Relaxed structures: Cmcm V2B3(010) on I4/mmm Ba2HfS4(001)

5 cells of V2B3(010) on 2 of Ba2HfS4(001), with [201] along [1-10]; the film is strained by +4.9% and +3.1% in the plane and −1.2% along its normal. The learned potential PET-MAD placed the film on the substrate, for up to three pairs of terminations. DFT then relaxed up to 6 Å on each side of the interface, with the rest of the substrate held and the rest of the film rigid, and the same atoms of each slab alone.

The interface (60 B, 12 Ba, 6 Hf, 24 S and 40 V atoms), relaxed in r2SCAN+rVV10:
142
Lattice="4.9221 4.9221 0 -4.9221 4.9221 0 0 0 53.76" pbc="T T F"
S -0.003 4.919 7.248
S 4.919 4.919 7.248
Ba -2.458 2.459 7.666
Ba -2.458 7.381 7.666
S 0.004 2.459 9.807
Hf -4.921 4.92 9.767
S -2.46 4.919 9.807
Hf 0.001 4.92 9.767
S 2.462 4.919 9.807
S 0.004 7.381 9.807
Ba -2.461 2.461 12.041
Ba 2.461 2.461 12.041
S 0 0 12.36
S 0 4.922 12.36
S -2.461 2.461 15.115
S 2.461 2.461 15.115
Ba 0 0 15.434
Ba 0 4.922 15.434
Hf -2.461 2.461 17.672
S 0 2.461 17.672
Hf 2.461 2.461 17.672
S -2.461 4.922 17.672
S 2.461 4.922 17.672
S 0 7.383 17.672
Ba 0 0 19.91
Ba 0 4.922 19.91
S -2.461 2.461 20.228
S 2.461 2.461 20.228
S 0 0 22.984
S 0 4.922 22.984
Ba -2.461 2.461 23.303
Ba 2.461 2.461 23.303
S 0.013 2.475 25.536
S -2.475 4.928 25.545
Hf -0.001 4.922 25.528
S 2.471 4.916 25.548
Hf 4.92 4.922 25.542
S -0.017 7.37 25.532
Ba 2.456 7.385 27.587
Ba -2.461 7.379 27.732
S -0.006 4.929 28.163
S 4.921 4.923 28.163
V -0.408 3.551 30.245
V 0.391 6.306 30.245
V -3.585 4.512 30.251
V 3.568 5.344 30.25
V 2.453 2.468 30.438
B 2.453 7.39 30.738
B 0.482 1.547 30.895
B 1.514 4.462 30.921
B -1.531 5.395 30.92
B -0.499 8.31 30.896
B -1.013 1.991 31.714
B 0.996 7.865 31.715
B 2.974 3.967 31.806
B -0.009 4.928 31.799
B -2.991 5.891 31.806
V -1.985 3.924 32.641
V 1.967 5.934 32.641
V 0.975 2.97 32.674
V 4.913 4.929 32.68
V -0.993 6.888 32.674
B -0.998 1.981 33.485
B 2.952 3.957 33.527
B -0.009 4.929 33.518
B -2.97 5.901 33.527
B 0.98 7.876 33.485
B 0.473 1.487 34.35
B 2.452 7.39 34.343
B -0.491 8.371 34.35
B 1.47 4.446 34.353
B -1.488 5.411 34.353
V 2.452 2.468 35.203
V -0.501 3.452 35.203
V -3.455 4.436 35.203
V 3.436 5.421 35.203
V 0.483 6.405 35.203
B 0.483 1.483 36.063
B 1.468 4.436 36.063
B -1.486 5.421 36.063
B 2.452 7.39 36.063
B -0.501 8.374 36.063
B -0.993 1.976 36.991
B 2.945 3.945 36.991
B -0.009 4.929 36.991
B -2.962 5.913 36.991
B 0.976 7.882 36.991
V 0.976 2.96 37.627
V -1.977 3.944 37.627
V 4.914 4.929 37.627
V 1.96 5.913 37.627
V -0.993 6.898 37.627
V -0.993 1.975 39.276
V 2.944 3.944 39.276
V -0.009 4.928 39.276
V -2.962 5.913 39.276
V 0.976 7.882 39.276
B 0.976 2.959 39.914
B -1.977 3.944 39.914
B 4.913 4.928 39.914
B 1.96 5.912 39.914
B -0.993 6.897 39.914
B 2.452 2.468 40.841
B -0.501 3.452 40.841
B -3.454 4.437 40.841
B 3.437 5.421 40.841
B 0.484 6.406 40.841
V 0.483 1.483 41.701
V 1.467 4.437 41.701
V -1.486 5.421 41.701
V 2.452 7.39 41.701
V -0.502 8.374 41.701
B 2.452 2.468 42.56
B -0.501 3.452 42.56
B -3.455 4.437 42.56
B 3.436 5.421 42.56
B 0.483 6.405 42.56
B 0.975 2.959 43.387
B -1.978 3.943 43.387
B 4.913 4.928 43.387
B 1.959 5.912 43.387
B -0.994 6.897 43.387
V -0.996 1.975 44.228
V 2.942 3.944 44.228
V -0.011 4.928 44.228
V -2.964 5.913 44.228
V 0.973 7.881 44.228
B -0.007 0.006 45.113
B 0.977 2.959 45.113
B -1.976 3.944 45.113
B 1.962 5.913 45.113
B -0.991 6.897 45.113
B 2.455 2.463 46.061
B -0.498 3.447 46.061
B -3.451 4.432 46.061
B 3.44 5.416 46.061
B 0.486 6.401 46.061
V 0.486 1.481 46.546
V 1.47 4.435 46.546
V -1.483 5.419 46.546
V 2.455 7.388 46.546
V -0.499 8.372 46.546

The strained slab of Cmcm V2B3(010) alone (60 B and 40 V atoms), relaxed in r2SCAN+rVV10:
100
Lattice="4.9221 4.9221 0 -4.9221 4.9221 0 0 0 30.24" pbc="T T F"
V 2.448 2.471 6.99
V -0.505 3.456 6.99
V -3.459 4.44 6.99
V 3.433 5.425 6.99
V 0.479 6.409 6.99
B 0.479 1.487 7.526
B 1.463 4.44 7.526
B -1.49 5.425 7.526
B 2.448 7.394 7.526
B -0.506 8.378 7.526
B -0.998 1.979 8.435
B 2.94 3.948 8.435
B -0.013 4.933 8.435
B -2.967 5.917 8.435
B 0.971 7.886 8.435
V 0.97 2.964 9.327
V -1.983 3.949 9.327
V 4.908 4.933 9.327
V 1.954 5.917 9.327
V -0.999 6.902 9.327
B -0.998 1.979 10.179
B 2.939 3.948 10.179
B -0.014 4.933 10.179
B -2.967 5.917 10.179
B 0.971 7.886 10.179
B 0.478 1.487 11.016
B 1.463 4.441 11.016
B -1.49 5.425 11.016
B 2.447 7.394 11.016
B -0.506 8.378 11.016
V 2.447 2.472 11.87
V -0.506 3.456 11.87
V -3.459 4.441 11.87
V 3.432 5.425 11.87
V 0.478 6.41 11.87
B 0.478 1.487 12.73
B 1.463 4.441 12.73
B -1.49 5.425 12.73
B 2.447 7.394 12.73
B -0.506 8.378 12.73
B -0.998 1.98 13.658
B 2.94 3.949 13.658
B -0.013 4.933 13.658
B -2.967 5.917 13.658
B 0.971 7.886 13.658
V 0.971 2.964 14.294
V -1.982 3.948 14.294
V 4.909 4.933 14.294
V 1.956 5.917 14.294
V -0.998 6.902 14.294
V -0.998 1.979 15.943
V 2.94 3.948 15.943
V -0.013 4.933 15.943
V -2.967 5.917 15.943
V 0.971 7.886 15.943
B 0.971 2.963 16.581
B -1.982 3.948 16.581
B 4.909 4.932 16.581
B 1.956 5.917 16.581
B -0.998 6.901 16.581
B 2.448 2.472 17.508
B -0.506 3.456 17.508
B -3.459 4.441 17.508
B 3.432 5.425 17.508
B 0.479 6.41 17.508
V 0.478 1.487 18.368
V 1.463 4.441 18.368
V -1.491 5.425 18.368
V 2.447 7.394 18.368
V -0.506 8.378 18.368
B 2.447 2.472 19.227
B -0.506 3.456 19.227
B -3.459 4.441 19.227
B 3.431 5.425 19.227
B 0.478 6.41 19.227
B 0.97 2.963 20.054
B -1.983 3.948 20.054
B 4.908 4.932 20.054
B 1.955 5.917 20.054
B -0.999 6.901 20.054
V -1 1.979 20.895
V 2.938 3.948 20.895
V -0.016 4.932 20.895
V -2.969 5.917 20.895
V 0.969 7.886 20.895
B 0.973 2.963 21.78
B -1.981 3.948 21.78
B 4.91 4.932 21.78
B 1.957 5.917 21.78
B -0.996 6.901 21.78
B 2.451 2.467 22.728
B -0.503 3.451 22.728
B -3.456 4.436 22.728
B 3.435 5.42 22.728
B 0.482 6.405 22.728
V 0.481 1.486 23.213
V 1.466 4.439 23.213
V -1.488 5.423 23.213
V 2.45 7.392 23.213
V -0.503 8.377 23.213
